Relaxed structures from a DFT study of the gas-phase oxidative addition Rh(hfac)(CO)2 + SiH4 → RhH(SiH3)(hfac)(CO)2; hfac: hexafluoroacetylacetonate

They can include metastable forms and fragments. Learned potentials proposed many of the starting structures.

A free molecule (7 C, 6 F, 5 H, 4 O, 1 Rh and 1 Si atoms, singlet), relaxed in ωB97X-D3(BJ):
24
pbc="F F F"
Rh 0.801 -1.081 0.824
C 0.353 -2.581 -0.316
O 0.126 -3.479 -0.963
C 1.406 0.152 2.189
O 1.792 0.842 2.997
H 2.136 -1.811 1.059
O 1.538 0.158 -0.834
C 0.855 1.002 -1.454
C -0.492 1.366 -1.28
H -0.904 2.133 -1.931
C -1.334 0.799 -0.314
O -1.094 -0.088 0.539
C -2.796 1.306 -0.234
F -3.648 0.285 -0.418
F -3.03 1.833 0.979
F -3.079 2.246 -1.151
C 1.667 1.725 -2.56
F 2.146 0.83 -3.438
F 0.941 2.623 -3.246
F 2.707 2.372 -2.011
Si 0.107 -2.434 2.593
H 0.888 -2.182 3.833
H 0.237 -3.882 2.276
H -1.323 -2.135 2.863
